Relaxed point defects in CuBe (Pm-3m)

Each is one defect in a periodic cell, named by the atoms that it adds and removes. Nearby atoms may have rearranged, and its site needn't be the most stable one. Unless it was free, the lattice is the bulk crystal's, which may come from another functional.

One Cu vacancy (Be32Cu31), relaxed in r2SCAN:
63
Lattice="5.3461 -5.3461 -5.3461 5.3461 5.3461 -5.3461 5.3461 5.3461 5.3461" pbc="T T T"
Cu 8.06 0 -8.06
Be 6.704 -1.313 -6.704
Be 6.704 1.313 -6.704
Be 9.335 1.358 -6.659
Cu 5.346 -2.605 -5.346
Cu 5.346 0 -5.346
Cu 8.019 0 -5.346
Cu 5.346 2.605 -5.346
Cu 7.978 2.714 -5.346
Cu 10.692 2.673 -5.346
Be 4.096 -4.096 -4.096
Be 4.096 4.096 -4.096
Be 6.596 4.096 -4.096
Be 3.988 -1.313 -3.988
Be 6.704 -1.313 -3.988
Be 3.988 1.313 -3.988
Be 6.704 1.313 -3.988
Be 9.335 1.358 -4.033
Be 9.379 3.988 -3.988
Be 12.005 3.988 -3.988
Cu 2.673 -2.673 -2.673
Cu 5.346 -2.714 -2.714
Cu 5.346 0 -2.673
Cu 2.673 2.673 -2.673
Cu 5.346 2.714 -2.714
Cu 8.019 2.673 -2.673
Cu 7.978 5.346 -2.714
Cu 10.692 5.346 -2.673
Cu 2.632 0 -2.632
Cu 8.06 0 -2.632
Cu 10.692 2.632 -2.632
Cu 5.346 5.346 -2.605
Be 4.033 -1.358 -1.358
Be 6.659 -1.358 -1.358
Be 4.033 1.358 -1.358
Be 6.659 1.358 -1.358
Be 9.335 4.033 -1.358
Be 9.335 6.659 -1.358
Be 1.25 -1.25 -1.25
Be 1.25 1.25 -1.25
Be 9.442 1.25 -1.25
Be 3.988 3.988 -1.313
Be 6.704 3.988 -1.313
Be 6.704 6.704 -1.313
Cu 2.741 0 0
Cu 5.346 0 0
Cu 7.951 0 0
Cu 2.632 2.632 0
Cu 8.06 2.632 0
Cu 5.346 2.673 0
Cu 5.346 5.346 0
Cu 8.019 5.346 0
Cu 8.06 8.06 0
Be 1.25 1.25 1.25
Be 3.988 3.988 1.313
Be 6.704 3.988 1.313
Be 6.704 6.704 1.313
Be 4.033 1.358 1.358
Be 6.659 1.358 1.358
Cu 5.346 5.346 2.605
Cu 2.673 2.673 2.673
Cu 5.346 2.714 2.714
Be 4.096 4.096 4.096

One Be vacancy (Be31Cu32), relaxed in r2SCAN:
63
Lattice="5.3461 -5.3461 -5.3461 5.3461 5.3461 -5.3461 5.3461 5.3461 5.3461" pbc="T T T"
Cu 8.018 -0.01 -8.009
Be 6.683 -1.362 -6.657
Be 6.683 1.337 -6.683
Be 9.381 1.337 -6.708
Cu 8.029 0.001 -5.356
Cu 8.029 2.672 -5.356
Cu 5.384 -2.711 -5.308
Cu 10.682 2.683 -5.345
Be 4.035 -1.362 -4.01
Be 6.683 -1.271 -4.01
Be 4.01 1.337 -4.01
Be 6.683 1.337 -4.01
Be 9.356 1.337 -4.01
Be 6.683 3.944 -4.01
Be 4.035 4.035 -4.01
Be 9.33 4.035 -4.01
Be 12.029 4.01 -4.01
Cu 2.672 -2.663 -2.663
Cu 5.384 -2.711 -2.711
Cu 2.683 -0.01 -2.674
Cu 5.336 0.001 -2.663
Cu 8.029 0.001 -2.663
Cu 2.683 2.683 -2.674
Cu 5.336 2.672 -2.663
Cu 8.029 2.672 -2.663
Cu 10.682 2.683 -2.674
Cu 10.693 5.336 -2.663
Cu 5.384 5.384 -2.711
Cu 7.981 5.384 -2.711
Be 6.683 -1.362 -1.362
Be 6.683 4.035 -1.362
Be 9.33 6.683 -1.362
Be 1.337 -1.311 -1.311
Be 4.01 -1.337 -1.337
Be 3.984 1.337 -1.311
Be 6.683 1.337 -1.337
Be 9.381 1.337 -1.311
Be 4.01 4.01 -1.337
Be 9.356 4.01 -1.337
Be 6.683 6.683 -1.271
Cu 0.038 0.038 0.038
Cu 2.635 0.038 0.038
Cu 5.347 -0.01 -0.01
Cu 8.018 -0.01 -0.01
Cu 2.635 2.635 0.038
Cu 5.347 2.683 -0.01
Cu 8.018 2.683 -0.01
Cu 5.336 5.336 0.001
Cu 8.029 5.336 0.001
Cu 10.682 5.347 -0.01
Cu 8.029 8.029 0.001
Cu 10.682 8.018 -0.01
Be 4.075 1.337 1.337
Be 6.683 1.337 1.337
Be 9.29 1.337 1.337
Be 3.984 3.984 1.337
Be 6.683 4.01 1.337
Be 6.683 6.683 1.337
Cu 2.635 2.635 2.635
Cu 5.347 2.683 2.683
Cu 5.336 5.336 2.672
Be 6.683 6.683 3.944
Be 4.01 4.01 4.01
